Relaxed structures from a DFT study of Pt on Si's site in SiGe (F-43m)

They can include metastable forms and reference structures, such as a clean host or a free molecule. Learned potentials proposed many of the starting structures, and made any amorphous part.

A periodic cell (Ge108PtSi107, charge -2), relaxed in HSE06:
216
Lattice="-0.0001 0 -16.6403 16.6402 0 0.0001 0 -16.6402 0" pbc="T T T"
Ge 13.86 -2.772 -16.631
Ge 2.832 -2.599 -16.58
Ge 16.581 -0.175 -16.581
Ge 5.553 -0.002 -16.631
Si 1.342 -15.339 -15.278
Si 6.94 -15.25 -15.259
Si 4.134 -12.524 -15.279
Si 9.71 -12.468 -15.255
Si 15.259 -12.5 -15.259
Si 1.387 -9.707 -15.266
Si 6.917 -9.714 -15.259
Si 12.496 -9.7 -15.259
Si 4.155 -6.914 -15.259
Si 9.704 -6.946 -15.255
Si 15.279 -6.89 -15.279
Si 12.473 -4.164 -15.259
Si 1.431 -4.076 -15.277
Si 9.707 -1.387 -15.254
Si 12.477 -15.25 -15.249
Si 6.936 -4.164 -15.249
Si 4.249 -1.385 -15.164
Si 15.164 -1.389 -15.164
Ge 8.323 -16.638 -13.866
Ge 0.014 -13.891 -13.88
Ge 5.542 -13.871 -13.871
Ge 11.092 -13.859 -13.87
Ge 2.77 -11.11 -13.886
Ge 8.314 -11.089 -13.87
Ge 13.877 -11.099 -13.877
Ge 0.003 -8.304 -13.886
Ge 5.536 -8.315 -13.877
Ge 11.099 -8.325 -13.87
Ge 8.322 -5.555 -13.87
Ge 2.76 -5.523 -13.88
Ge 13.871 -5.542 -13.871
Ge 11.09 -2.776 -13.865
Ge 16.63 -2.772 -13.86
Ge 2.783 -0.002 -13.86
Ge 13.808 -16.635 -13.808
Ge 5.605 -2.779 -13.808
Si 15.249 -15.25 -12.477
Si 4.155 -15.25 -12.474
Si 9.708 -15.249 -12.481
Si 1.38 -12.485 -12.488
Si 6.928 -12.48 -12.486
Si 12.484 -12.476 -12.484
Si 4.154 -9.714 -12.496
Si 9.707 -9.707 -12.482
Si 15.259 -9.7 -12.496
Si 1.394 -6.929 -12.488
Si 6.929 -6.938 -12.484
Si 12.485 -6.934 -12.486
Si 4.165 -4.164 -12.477
Si 9.705 -4.165 -12.481
Si 15.259 -4.164 -12.474
Si 1.387 -1.387 -12.478
Si 6.967 -1.384 -12.446
Si 12.446 -1.39 -12.446
Ge 0 -16.638 -11.093
Ge 5.548 -16.638 -11.09
Ge 11.078 -16.637 -11.078
Ge 2.773 -13.856 -11.09
Ge 8.317 -13.865 -11.097
Ge 13.87 -13.859 -11.092
Ge 0.003 -11.087 -11.103
Ge 5.544 -11.089 -11.099
Ge 11.094 -11.095 -11.094
Ge 2.771 -8.327 -11.102
Ge 8.319 -8.319 -11.094
Ge 13.87 -8.325 -11.099
Ge 0 -5.558 -11.09
Ge 5.543 -5.555 -11.092
Ge 11.097 -5.549 -11.097
Ge 2.773 -2.776 -11.093
Ge 8.335 -2.777 -11.078
Ge 13.865 -2.776 -11.09
Si 1.387 -15.248 -9.707
Si 6.932 -15.249 -9.705
Si 12.481 -15.249 -9.708
Si 4.158 -12.468 -9.704
Si 9.707 -12.482 -9.707
Si 15.255 -12.468 -9.71
Si 1.387 -9.707 -9.707
Si 6.932 -9.707 -9.707
Si 12.482 -9.707 -9.707
Si 4.158 -6.946 -9.71
Si 9.707 -6.932 -9.707
Si 15.255 -6.946 -9.704
Si 1.387 -4.166 -9.707
Si 6.932 -4.165 -9.708
Si 12.481 -4.165 -9.705
Si 4.159 -1.387 -9.707
Si 9.707 -1.387 -9.707
Si 15.254 -1.387 -9.707
Ge 2.773 -16.638 -8.321
Ge 8.336 -16.637 -8.336
Ge 13.865 -16.638 -8.323
Ge 0 -13.856 -8.323
Ge 5.544 -13.859 -8.322
Ge 11.097 -13.865 -8.317
Ge 2.771 -11.086 -8.311
Ge 8.319 -11.094 -8.319
Ge 13.87 -11.089 -8.314
Ge 0.003 -8.327 -8.311
Ge 5.544 -8.325 -8.314
Ge 11.094 -8.319 -8.319
Ge 2.773 -5.558 -8.323
Ge 13.87 -5.555 -8.322
Ge 8.317 -5.549 -8.317
Ge 0 -2.776 -8.321
Ge 5.548 -2.776 -8.323
Ge 11.078 -2.777 -8.336
Si 6.968 -1.39 -6.968
Si 12.446 -1.384 -6.968
Si 4.165 -15.25 -6.937
Si 15.259 -15.25 -6.94
Si 9.705 -15.249 -6.932
Si 1.394 -12.485 -6.926
Si 6.929 -12.476 -6.929
Si 12.486 -12.48 -6.928
Si 4.154 -9.699 -6.918
Si 9.707 -9.707 -6.932
Si 15.259 -9.714 -6.918
Si 1.379 -6.929 -6.926
Si 6.928 -6.934 -6.928
Si 12.484 -6.938 -6.929
Si 4.154 -4.164 -6.94
Si 9.708 -4.165 -6.932
Si 15.249 -4.164 -6.937
Si 1.387 -1.387 -6.935
Ge 5.605 -16.635 -5.605
Ge 2.783 -2.772 -5.553
Ge 13.808 -2.779 -5.605
Ge 16.631 -0.002 -5.553
Ge 11.09 -16.638 -5.548
Ge 2.76 -13.891 -5.534
Ge 8.322 -13.859 -5.544
Ge 13.871 -13.872 -5.542
Ge 0.004 -11.11 -5.528
Ge 5.537 -11.099 -5.537
Ge 11.099 -11.089 -5.544
Ge 2.77 -8.304 -5.528
Ge 8.314 -8.325 -5.544
Ge 13.877 -8.315 -5.536
Ge 11.092 -5.555 -5.543
Ge 0.014 -5.523 -5.534
Ge 5.542 -5.542 -5.542
Ge 8.323 -2.776 -5.548
Si 6.937 -15.25 -4.165
Si 12.474 -15.25 -4.155
Si 4.155 -12.5 -4.155
Si 9.704 -12.468 -4.158
Si 6.918 -9.7 -4.154
Si 12.496 -9.714 -4.154
Si 9.71 -6.946 -4.158
Si 15.259 -6.914 -4.155
Si 6.94 -4.164 -4.155
Si 12.477 -4.164 -4.165
Si 4.249 -1.388 -4.249
Si 9.707 -1.387 -4.159
Si 15.164 -1.386 -4.249
Si 1.432 -15.338 -4.137
Si 15.279 -12.524 -4.134
Si 1.387 -9.707 -4.148
Si 4.134 -6.89 -4.134
Si 1.342 -4.075 -4.136
Ge 8.321 -16.638 -2.773
Ge 0.019 -13.952 -2.755
Ge 5.534 -13.89 -2.76
Ge 11.09 -13.856 -2.773
Ge 2.766 -11.111 -2.766
Ge 8.311 -11.086 -2.771
Ge 13.885 -11.11 -2.77
Ge 0.007 -8.302 -2.766
Ge 5.528 -8.304 -2.77
Ge 11.102 -8.328 -2.771
Ge 8.323 -5.558 -2.773
Ge 2.755 -5.462 -2.755
Ge 13.879 -5.523 -2.76
Ge 5.553 -2.772 -2.783
Ge 11.093 -2.776 -2.773
Ge 16.58 -2.599 -2.832
Ge 2.833 -0.174 -2.833
Ge 13.861 -0.002 -2.783
Si 4.137 -15.338 -1.432
Si 9.707 -15.248 -1.387
Si 1.387 -12.522 -1.387
Si 6.926 -12.485 -1.394
Si 12.488 -12.485 -1.379
Si 4.148 -9.707 -1.387
Si 9.707 -9.707 -1.387
Si 15.266 -9.707 -1.387
Si 1.387 -6.892 -1.387
Si 6.926 -6.929 -1.38
Si 12.488 -6.93 -1.394
Si 9.707 -4.166 -1.387
Si 15.277 -4.076 -1.431
Pt 1.387 -1.387 -1.387
Si 6.935 -1.387 -1.387
Si 12.478 -1.387 -1.387
Si 15.278 -15.339 -1.342
Si 4.136 -4.075 -1.342
Ge 11.093 -16.638 0
Ge 2.755 -13.952 -0.019
Ge 8.323 -13.856 0
Ge 13.88 -13.891 -0.014
Ge 0.007 -11.111 -0.007
Ge 5.528 -11.11 -0.004
Ge 11.103 -11.087 -0.003
Ge 2.766 -8.302 -0.007
Ge 8.311 -8.327 -0.003
Ge 13.886 -8.304 -0.003
Ge 11.09 -5.558 0
Ge 0.019 -5.462 -0.019
Ge 5.534 -5.523 -0.014
Ge 8.321 -2.776 0
